Relaxed surfaces of TiTaS6 (P-1)

Miller indices refer to the conventional cell with roughly a = 5.0 Å, b = 6.7 Å, c = 9.1 Å, alpha = 90.0°, beta = 97.3°, gamma = 90.0°. A slab's termination, or an adsorbate's site, needn't be the most stable one. Unless it was free, the lattice is the bulk crystal's, which may come from another functional.

A (001) slab (48 S, 8 Ta and 8 Ti atoms), relaxed in r2SCAN:
64
Lattice="5.0271 0 0 -0.0019 13.5592 0 0 0 29.9502" pbc="T T F"
S 2.153 0.85 7.459
S 4.188 0.851 7.455
S 2.156 4.232 7.509
S 4.189 4.232 7.513
S 2.152 7.629 7.459
S 4.187 7.63 7.455
S 2.155 11.011 7.509
S 4.188 11.012 7.513
Ti 3.171 5.974 9.03
Ti 3.17 12.754 9.03
Ta 3.172 2.5 9.053
Ta 3.171 9.279 9.053
S 0.659 2.522 9.935
S 0.658 5.94 9.922
S 0.658 9.302 9.935
S 0.657 12.72 9.922
S 3.172 4.253 10.848
S 3.171 11.033 10.848
S 3.173 0.837 10.864
S 3.172 7.616 10.864
Ta 0.659 4.273 11.731
Ta 0.658 11.053 11.731
Ti 0.659 0.805 11.755
Ti 0.658 7.585 11.755
S 1.674 2.546 13.278
S 4.669 2.544 13.274
S 1.683 5.927 13.317
S 4.675 5.925 13.334
S 1.673 9.325 13.278
S 4.668 9.324 13.274
S 1.682 12.707 13.317
S 4.674 12.704 13.334
S 0.935 0.848 16.633
S 2.97 0.851 16.616
S 0.934 7.628 16.633
S 2.969 7.63 16.616
S 0.944 4.23 16.672
S 2.976 4.231 16.676
S 0.943 11.01 16.672
S 2.975 11.011 16.676
Ta 1.959 2.502 18.219
Ti 1.959 5.97 18.196
Ta 1.958 9.282 18.219
Ti 1.958 12.75 18.196
S 4.473 2.523 19.102
S 4.472 5.939 19.086
S 4.472 9.302 19.102
S 4.471 12.718 19.086
S 1.96 0.835 20.028
S 1.959 4.254 20.015
S 1.959 7.615 20.028
S 1.958 11.033 20.015
Ti 4.474 0.801 20.92
Ta 4.473 4.276 20.897
Ti 4.473 7.581 20.92
Ta 4.472 11.055 20.897
S 0.462 2.544 22.441
S 3.456 2.543 22.438
S 0.461 9.324 22.441
S 3.455 9.323 22.438
S 0.465 5.926 22.491
S 3.457 5.925 22.495
S 0.464 12.706 22.491
S 3.456 12.705 22.495

A (10-2) slab (96 S, 16 Ta and 16 Ti atoms), relaxed in r2SCAN:
128
Lattice="12.7423 0 0 0.0034 13.5592 0 0 0 33.0978" pbc="T T F"
S 5.036 0.86 7.595
S 5.038 7.639 7.595
S 4.303 4.19 7.737
S 4.305 10.97 7.737
S 6.22 4.208 8.485
S 6.222 10.988 8.485
S 6.522 0.827 8.992
S 6.524 7.607 8.992
Ti 4.747 5.985 9.512
Ti 4.748 12.765 9.512
Ta 4.697 2.435 9.563
Ta 4.699 9.215 9.563
S 3.203 0.83 10.458
S 3.205 7.609 10.458
S 3.432 4.224 10.689
S 3.434 11.004 10.689
S 8.7 0.854 11.069
S 8.539 4.232 11.1
S 8.702 7.634 11.069
S 8.541 11.012 11.1
S 5.878 5.927 11.747
S 5.88 12.706 11.747
S 5.881 2.539 11.766
S 5.883 9.319 11.766
S 10.037 4.23 12.479
S 10.038 11.009 12.479
S 10.083 0.841 12.562
S 10.085 7.62 12.562
Ta 8.236 2.497 12.917
Ti 8.246 5.975 12.899
Ta 8.238 9.277 12.917
Ti 8.247 12.755 12.899
Ti 4.501 0.811 12.95
Ta 4.512 4.272 12.986
Ti 4.502 7.59 12.95
Ta 4.514 11.051 12.986
S 2.666 5.945 13.229
S 2.668 12.725 13.229
S 2.699 2.532 13.251
S 2.701 9.311 13.251
S 6.911 0.839 14.168
S 6.934 4.25 14.168
S 6.912 7.618 14.168
S 6.935 11.03 14.168
S 12.184 0.854 14.695
S 12.091 4.237 14.728
S 12.185 7.633 14.695
S 12.093 11.016 14.728
S 4.071 2.531 14.757
S 3.987 5.944 14.784
S 4.073 9.311 14.757
S 3.989 12.724 14.784
S 9.33 2.525 15.327
S 9.339 5.94 15.317
S 9.331 9.304 15.327
S 9.341 12.72 15.317
S 0.812 0.849 16.199
S 0.777 4.231 16.175
S 0.814 7.629 16.199
S 0.779 11.011 16.175
Ta 11.7 2.504 16.528
Ti 11.719 5.974 16.515
Ta 11.702 9.284 16.528
Ti 11.72 12.753 16.515
Ti 8.008 0.806 16.583
Ta 8.027 4.275 16.57
Ti 8.01 7.585 16.583
Ta 8.028 11.055 16.57
S 6.208 2.548 16.923
S 6.173 5.93 16.899
S 6.209 9.328 16.923
S 6.175 12.71 16.899
S 10.388 0.839 17.781
S 10.397 4.254 17.771
S 10.39 7.619 17.781
S 10.399 11.034 17.771
S 2.998 0.835 18.313
S 2.913 4.248 18.34
S 2.999 7.614 18.313
S 2.915 11.028 18.34
S 7.636 2.543 18.37
S 7.543 5.925 18.403
S 7.637 9.322 18.37
S 7.545 12.705 18.403
S 0.051 2.529 18.93
S 0.074 5.941 18.93
S 0.053 9.308 18.93
S 0.076 12.72 18.93
S 4.285 4.247 19.847
S 4.287 11.027 19.847
S 4.318 0.834 19.869
S 4.32 7.614 19.869
Ta 2.473 2.508 20.112
Ti 2.484 5.969 20.147
Ta 2.475 9.287 20.112
Ti 2.486 12.748 20.147
Ti 11.481 0.804 20.199
Ta 11.491 4.282 20.18
Ti 11.483 7.584 20.199
Ta 11.492 11.062 20.18
S 9.644 5.938 20.536
S 9.646 12.718 20.536
S 9.69 2.55 20.619
S 9.692 9.329 20.619
S 1.103 4.24 21.332
S 1.105 11.02 21.332
S 1.107 0.852 21.351
S 1.108 7.632 21.351
S 11.188 2.547 21.998
S 11.027 5.925 22.029
S 11.189 9.327 21.998
S 11.029 12.704 22.029
S 3.553 2.555 22.409
S 3.555 9.335 22.409
S 3.782 5.95 22.64
S 3.783 12.729 22.64
Ta 2.288 4.344 23.535
Ta 2.289 11.123 23.535
Ti 2.238 0.794 23.586
Ti 2.24 7.573 23.586
S 0.462 5.952 24.106
S 0.464 12.731 24.106
S 0.765 2.571 24.613
S 0.766 9.351 24.613
S 2.682 2.589 25.361
S 2.683 9.368 25.361
S 1.948 5.92 25.503
S 1.95 12.699 25.503

A (101) slab (72 S, 12 Ta and 12 Ti atoms), relaxed in r2SCAN:
96
Lattice="11.0847 0 0 0.0014 13.5592 0 0 0 26.1193" pbc="T T F"
S 3.147 0.838 7.418
S 0.306 2.536 7.449
S 0.334 5.949 7.402
S 3.147 7.618 7.418
S 0.307 9.315 7.449
S 0.335 12.728 7.402
S 2.978 4.231 7.673
S 2.978 11.01 7.673
S 6.056 4.2 8.047
S 6.056 10.979 8.047
S 6.31 0.866 8.693
Ta 4.313 2.44 8.716
S 6.311 7.646 8.693
Ta 4.314 9.22 8.716
Ti 4.369 5.998 8.752
Ti 4.37 12.777 8.752
S 10.132 5.945 8.987
S 10.132 12.724 8.987
S 10.182 2.538 9.091
S 10.183 9.318 9.091
Ti 0.945 0.811 9.158
Ta 0.923 4.28 9.172
Ti 0.946 7.59 9.158
Ta 0.923 11.06 9.172
S 5.596 4.223 10.053
S 5.596 11.002 10.053
S 2.372 2.542 10.288
S 2.392 5.934 10.283
S 2.372 9.321 10.288
S 2.392 12.713 10.283
S 5.205 0.835 10.407
S 5.205 7.614 10.407
S 8.501 5.94 11.55
S 8.501 12.72 11.55
S 8.43 2.542 11.614
S 8.431 9.321 11.614
S 0.215 0.843 11.754
S 0.221 4.254 11.77
S 0.216 7.623 11.754
S 0.222 11.033 11.77
Ta 1.695 2.503 12.822
S 3.542 4.235 12.797
Ti 1.711 5.979 12.825
Ta 1.696 9.282 12.822
S 3.542 11.014 12.797
Ti 1.712 12.759 12.825
S 3.6 0.861 12.953
S 3.601 7.64 12.953
S 7.266 5.923 13.166
S 7.267 12.702 13.166
Ti 9.155 0.804 13.294
S 7.325 2.549 13.322
Ta 9.171 4.281 13.297
Ti 9.156 7.584 13.294
S 7.325 9.328 13.322
Ta 9.172 11.06 13.297
S 10.645 2.53 14.349
S 10.645 9.309 14.349
S 10.651 5.941 14.366
S 10.652 12.72 14.366
S 2.436 4.242 14.505
S 2.437 11.021 14.505
S 2.366 0.844 14.569
S 2.366 7.623 14.569
S 5.662 5.949 15.712
S 5.662 12.729 15.712
S 8.475 0.85 15.836
S 8.495 4.242 15.831
S 8.475 7.629 15.836
S 8.495 11.021 15.831
S 5.271 2.561 16.066
S 5.271 9.34 16.066
Ta 9.944 2.503 16.947
Ta 9.944 9.283 16.947
S 0.684 4.245 17.029
Ti 9.921 5.973 16.962
S 0.685 11.025 17.029
Ti 9.922 12.752 16.962
S 0.735 0.839 17.133
S 0.735 7.619 17.133
Ti 6.497 0.786 17.368
Ta 6.553 4.343 17.403
S 4.556 5.917 17.426
Ti 6.498 7.565 17.368
Ta 6.554 11.123 17.403
S 4.557 12.697 17.426
S 4.811 2.584 18.072
S 4.811 9.364 18.072
S 7.889 2.553 18.447
S 7.889 9.332 18.447
S 10.532 0.835 18.717
S 10.56 4.248 18.67
S 7.72 5.945 18.701
S 10.533 7.614 18.717
S 10.561 11.027 18.67
S 7.72 12.725 18.701

A (10-1) slab (72 S, 12 Ta and 12 Ti atoms), relaxed in r2SCAN:
96
Lattice="9.9326 0 0 0.0034 13.5592 0 0 0 30.6282" pbc="T T F"
S 5.899 4.189 7.403
S 5.901 10.969 7.403
S 6.636 0.858 7.54
S 6.638 7.638 7.54
S 7.409 4.207 8.801
S 7.411 10.987 8.801
Ta 5.598 2.434 9.246
Ti 5.661 5.985 9.217
Ta 5.599 9.214 9.246
Ti 5.663 12.764 9.217
S 7.505 0.826 9.386
S 7.507 7.605 9.386
S 3.879 0.83 9.535
S 3.881 7.609 9.535
S 4.007 4.222 9.832
S 4.009 11.002 9.832
S 5.896 2.539 11.729
S 5.901 5.926 11.71
S 5.897 9.319 11.729
S 5.902 12.706 11.71
S 2.37 5.946 11.916
S 2.371 12.726 11.916
S 2.389 2.532 11.964
S 2.391 9.311 11.964
S 8.784 0.855 12.117
S 8.623 4.234 12.081
S 8.786 7.634 12.117
S 8.625 11.013 12.081
Ti 4.179 0.809 12.331
Ti 4.181 7.589 12.331
Ta 4.175 4.273 12.365
Ta 4.177 11.053 12.365
Ti 7.682 5.974 13.648
Ti 7.684 12.754 13.648
Ta 7.668 2.5 13.659
Ta 7.669 9.28 13.659
S 3.026 5.943 13.848
S 3.027 12.723 13.848
S 3.132 2.531 13.861
S 9.499 4.231 13.919
S 3.134 9.311 13.861
S 9.501 11.011 13.919
S 9.508 0.842 14.018
S 9.51 7.622 14.018
S 5.974 0.84 14.34
S 5.992 4.25 14.346
S 5.976 7.62 14.34
S 5.994 11.03 14.346
S 7.812 2.529 16.282
S 7.83 5.94 16.288
S 7.814 9.309 16.282
S 7.832 12.719 16.288
S 4.296 5.938 16.61
S 4.298 12.717 16.61
S 4.305 2.549 16.71
S 4.307 9.329 16.71
S 0.846 0.837 16.78
S 0.739 4.249 16.767
S 0.848 7.616 16.781
S 0.741 11.029 16.767
Ti 6.122 0.806 16.98
Ta 6.136 4.28 16.97
Ti 6.123 7.585 16.98
Ta 6.138 11.059 16.97
Ta 9.629 2.507 18.263
Ti 9.625 5.971 18.297
Ta 9.63 9.287 18.263
Ti 9.626 12.75 18.297
S 5.181 2.546 18.547
S 5.02 5.925 18.511
S 5.183 9.326 18.547
S 5.022 12.705 18.511
S 1.502 0.834 18.712
S 1.482 4.248 18.665
S 1.503 7.613 18.712
S 1.484 11.028 18.664
S 7.904 0.854 18.919
S 7.909 4.241 18.9
S 7.905 7.633 18.919
S 7.91 11.02 18.9
S 9.797 2.558 20.796
S 9.799 9.337 20.796
S 9.925 5.95 21.093
S 9.926 12.73 21.093
S 6.299 5.954 21.243
S 6.301 12.734 21.243
Ti 8.143 0.795 21.411
Ta 8.206 4.346 21.382
Ti 8.144 7.575 21.411
Ta 8.208 11.125 21.382
S 6.395 2.573 21.828
S 6.397 9.352 21.828
S 7.168 5.921 23.088
S 7.17 12.701 23.088
S 7.905 2.591 23.226
S 7.907 9.37 23.226
